Relaxed structures: P2/c GdTaO4(001) on Fm-3m NaCl(110)

3 cells of GdTaO4(001) on 4 of NaCl(110), with [010] along [001]; the film is strained by +1.8% and +1.6% in the plane and −1.1% along its normal. The learned potential PET-MAD placed the film on the substrate, for up to three pairs of terminations. DFT then relaxed up to 6 Å on each side of the interface, with the rest of the substrate held and the rest of the film rigid, and the same atoms of each slab alone.

The interface (40 Cl, 21 Gd, 40 Na, 84 O and 21 Ta atoms), relaxed in r2SCAN+rVV10:
206
Lattice="0 5.5514 0 -15.7018 0 0 0 0 50.4" pbc="T T F"
Cl -13.734 0 6.585
Cl -9.809 0 6.585
Cl -5.883 0 6.585
Cl -1.958 0 6.585
Na -13.744 2.779 6.785
Na -9.818 2.779 6.785
Na -5.893 2.779 6.785
Na -1.967 2.779 6.785
Na -15.696 0.002 8.504
Na -11.77 0.002 8.504
Na -7.845 0.002 8.504
Na -3.919 0.002 8.504
Cl -11.778 2.776 8.598
Cl -7.852 2.776 8.598
Cl -3.927 2.776 8.598
Cl -0.001 2.776 8.598
Cl -13.738 0 10.524
Cl -9.813 0 10.524
Cl -5.887 0 10.524
Cl -1.962 0 10.524
Na -13.742 2.776 10.572
Na -9.817 2.776 10.572
Na -5.891 2.776 10.572
Na -1.966 2.776 10.572
Na -11.776 0 12.507
Na -7.851 0 12.507
Na -3.925 0 12.507
Na 0 0 12.507
Cl -11.776 2.776 12.507
Cl -7.851 2.776 12.507
Cl -3.925 2.776 12.507
Cl 0 2.776 12.507
Cl -13.739 0 14.469
Cl -9.814 0 14.469
Cl -5.888 0 14.469
Cl -1.963 0 14.469
Na -13.739 2.776 14.469
Na -9.814 2.776 14.469
Na -5.888 2.776 14.469
Na -1.963 2.776 14.469
Na -11.776 0 16.432
Na -7.851 0 16.432
Na -3.925 0 16.432
Na 0 0 16.432
Cl -11.776 2.776 16.432
Cl -7.851 2.776 16.432
Cl -3.925 2.776 16.432
Cl 0 2.776 16.432
Cl -13.739 0 18.395
Cl -9.814 0 18.395
Cl -5.888 0 18.395
Cl -1.963 0 18.395
Na -13.739 2.776 18.395
Na -9.814 2.776 18.395
Na -5.888 2.776 18.395
Na -1.963 2.776 18.395
Na -3.872 0.039 20.297
Cl -7.854 2.731 20.297
Na -7.871 5.508 20.284
Na -15.694 0.072 20.434
Cl -11.786 2.696 20.425
Cl -3.883 2.815 20.369
Cl -0.001 2.845 20.431
Na -11.818 5.476 20.382
Cl -5.849 5.529 22.091
Na -5.89 2.768 22.209
Na -9.676 2.487 22.338
Cl -9.806 5.278 22.267
Cl -2.027 0.234 22.406
Na -2.036 3.029 22.426
Cl -13.753 5.549 22.45
Na -13.696 2.767 22.507
Na -7.727 5.058 23.968
Na -4.144 0.494 24.127
Cl -7.617 2.216 24.142
Na -11.672 5.354 24.236
Cl -0.093 2.929 24.301
Cl -11.449 2.512 24.383
Na -0.146 0.119 24.475
Cl -4.353 3.365 24.505
O -12.798 4.543 26.005
O -1.854 4.634 26.038
O -7.356 4.472 26.073
O -9.516 0.938 26.34
O -4.151 0.993 26.306
O -14.77 1.06 26.346
Gd -5.634 2.836 27.018
Gd -10.836 2.734 27.121
Gd -0.389 2.876 27.113
Ta -2.922 5.518 27.219
Ta -13.552 0.03 27.259
Ta -8.248 5.527 27.253
O -12.141 1.156 27.89
O -6.904 1.185 27.851
O -1.694 1.235 27.918
O -4.324 4.482 28.224
O -14.845 4.516 28.309
O -9.571 4.459 28.295
O -12.346 4.012 28.587
O -7.086 4.033 28.615
O -1.877 4.06 28.604
O -14.813 1.912 28.914
O -9.569 1.876 28.913
O -4.392 1.925 28.897
Gd -11.064 0.157 29.737
Gd -5.822 0.191 29.708
Ta -13.657 3.172 29.739
Ta -8.421 3.172 29.733
Ta -3.23 3.174 29.711
Gd -0.619 0.202 29.755
O -12.486 1.947 30.521
O -7.248 1.946 30.516
O -2.043 1.972 30.521
O -15.013 3.906 30.997
O -9.784 3.897 30.986
O -4.56 3.912 30.97
O -12.64 4.595 31.11
O -7.416 4.594 31.107
O -2.184 4.605 31.109
O -15.208 0.982 31.6
O -9.974 0.982 31.6
O -4.74 0.982 31.6
Gd -11.371 2.786 32.359
Gd -6.137 2.786 32.359
Gd -0.903 2.786 32.359
Ta -13.989 5.32 32.355
Ta -8.755 5.32 32.355
Ta -3.521 5.32 32.355
O -12.765 0.981 33.111
O -7.531 0.981 33.111
O -2.297 0.981 33.111
O -12.953 3.903 33.679
O -7.719 3.903 33.679
O -2.486 3.903 33.679
O -15.336 4.619 33.652
O -10.102 4.619 33.652
O -4.868 4.619 33.652
O -15.524 1.988 34.217
O -10.29 1.988 34.217
O -5.056 1.988 34.217
Gd -11.687 0.184 34.973
Gd -6.453 0.184 34.973
Gd -1.219 0.184 34.973
Ta -14.301 3.201 34.973
Ta -9.067 3.201 34.973
Ta -3.833 3.201 34.973
O -13.079 1.988 35.728
O -7.845 1.988 35.728
O -2.611 1.988 35.728
O -15.648 3.901 36.271
O -10.414 3.901 36.271
O -5.18 3.901 36.271
O -13.267 4.619 36.295
O -8.033 4.619 36.295
O -2.799 4.619 36.295
O -10.604 0.982 36.833
O -5.371 0.982 36.833
O -0.137 0.982 36.833
Gd -12.001 2.786 37.591
Gd -6.767 2.786 37.591
Gd -1.533 2.786 37.591
Ta -14.619 5.32 37.588
Ta -9.385 5.32 37.588
Ta -4.151 5.32 37.588
O -13.396 0.981 38.344
O -8.161 0.981 38.344
O -2.928 0.981 38.344
O -10.736 4.582 38.82
O -5.502 4.582 38.82
O -0.268 4.582 38.82
O -13.588 3.916 38.946
O -8.354 3.916 38.946
O -3.12 3.916 38.946
O -10.883 1.923 39.403
O -5.649 1.923 39.403
O -0.415 1.923 39.403
Gd -12.314 0.164 40.197
Gd -7.08 0.164 40.197
Gd -1.846 0.164 40.197
Ta -14.957 3.16 40.185
Ta -9.723 3.16 40.185
Ta -4.489 3.16 40.185
O -13.731 1.939 40.967
O -8.497 1.939 40.967
O -3.263 1.939 40.967
O -11.102 3.962 41.281
O -5.869 3.962 41.281
O -0.635 3.962 41.281
O -13.842 4.509 41.697
O -8.608 4.509 41.697
O -3.374 4.509 41.697
O -11.289 1.075 42.067
O -6.055 1.075 42.067
O -0.821 1.075 42.067
Gd -12.516 2.779 42.716
Gd -7.282 2.779 42.716
Gd -2.048 2.779 42.716
Ta -15.176 5.481 42.798
Ta -9.942 5.481 42.798
Ta -4.708 5.481 42.798
O -14.051 1.133 43.625
O -8.817 1.133 43.625
O -3.583 1.133 43.625
O -10.827 4.283 43.864
O -5.593 4.283 43.864
O -0.359 4.283 43.864

The strained slab of P2/c GdTaO4(001) alone (21 Gd, 84 O and 21 Ta atoms), relaxed in r2SCAN+rVV10:
126
Lattice="0 5.5514 0 -15.7018 0 0 0 0 32" pbc="T T F"
O -12.554 4.265 7.069
O -7.32 4.265 7.07
O -2.087 4.265 7.069
O -14.541 1.088 7.324
O -9.307 1.088 7.324
O -4.074 1.088 7.323
Gd -10.817 2.772 8.177
Gd -5.583 2.772 8.177
Gd -0.349 2.772 8.177
Ta -13.401 5.456 8.159
Ta -8.167 5.456 8.159
Ta -2.933 5.456 8.159
O -12.057 1.071 8.857
O -6.823 1.071 8.858
O -1.589 1.071 8.857
O -14.745 4.504 9.268
O -9.511 4.504 9.268
O -4.278 4.504 9.268
O -12.264 3.971 9.654
O -7.03 3.97 9.654
O -1.796 3.97 9.654
O -14.844 1.941 9.974
O -9.61 1.941 9.974
O -4.376 1.941 9.974
Gd -11.034 0.156 10.758
Gd -5.8 0.156 10.758
Gd -0.566 0.156 10.758
Ta -13.634 3.172 10.768
Ta -8.4 3.172 10.768
Ta -3.166 3.172 10.768
O -12.482 1.924 11.54
O -7.247 1.924 11.54
O -2.014 1.924 11.541
O -15 3.915 12.014
O -9.766 3.915 12.014
O -4.532 3.915 12.014
O -12.624 4.579 12.14
O -7.39 4.579 12.14
O -2.156 4.579 12.14
O -15.189 0.975 12.629
O -9.955 0.975 12.629
O -4.721 0.975 12.629
Gd -11.352 2.779 13.388
Gd -6.118 2.779 13.388
Gd -0.884 2.779 13.388
Ta -13.969 5.313 13.384
Ta -8.736 5.313 13.384
Ta -3.502 5.313 13.384
O -12.746 0.974 14.14
O -7.512 0.974 14.14
O -2.278 0.974 14.14
O -12.934 3.896 14.708
O -7.7 3.896 14.708
O -2.466 3.896 14.708
O -15.316 4.612 14.681
O -10.082 4.612 14.681
O -4.848 4.612 14.681
O -15.504 1.981 15.246
O -10.27 1.981 15.246
O -5.036 1.981 15.246
Gd -11.667 0.177 16.002
Gd -6.433 0.177 16.002
Gd -1.199 0.177 16.002
Ta -14.282 3.193 16.002
Ta -9.048 3.193 16.002
Ta -3.814 3.193 16.002
O -13.06 1.981 16.757
O -7.826 1.981 16.757
O -2.592 1.981 16.757
O -15.628 3.894 17.3
O -10.395 3.894 17.3
O -5.16 3.894 17.3
O -13.248 4.612 17.324
O -8.014 4.612 17.324
O -2.78 4.612 17.324
O -10.585 0.975 17.862
O -5.351 0.975 17.862
O -0.117 0.975 17.862
Gd -11.982 2.779 18.621
Gd -6.748 2.779 18.621
Gd -1.514 2.779 18.621
Ta -14.6 5.313 18.617
Ta -9.366 5.313 18.617
Ta -4.132 5.313 18.617
O -13.376 0.974 19.373
O -8.142 0.974 19.373
O -2.908 0.974 19.373
O -10.716 4.574 19.849
O -5.482 4.574 19.849
O -0.248 4.574 19.849
O -13.569 3.909 19.975
O -8.335 3.909 19.975
O -3.101 3.909 19.975
O -10.863 1.916 20.432
O -5.629 1.916 20.432
O -0.395 1.916 20.432
Gd -12.295 0.157 21.226
Gd -7.061 0.157 21.226
Gd -1.827 0.157 21.226
Ta -14.937 3.153 21.214
Ta -9.703 3.153 21.214
Ta -4.469 3.153 21.214
O -13.711 1.932 21.996
O -8.477 1.932 21.996
O -3.243 1.932 21.996
O -11.083 3.954 22.31
O -5.849 3.954 22.31
O -0.615 3.954 22.31
O -13.822 4.502 22.727
O -8.588 4.502 22.727
O -3.354 4.502 22.727
O -11.27 1.068 23.096
O -6.036 1.068 23.096
O -0.802 1.068 23.096
Gd -12.496 2.772 23.746
Gd -7.263 2.772 23.746
Gd -2.029 2.772 23.746
Ta -15.157 5.473 23.827
Ta -9.923 5.473 23.827
Ta -4.689 5.473 23.827
O -14.031 1.126 24.654
O -8.797 1.126 24.654
O -3.563 1.126 24.654
O -10.808 4.276 24.893
O -5.574 4.276 24.893
O -0.34 4.276 24.893
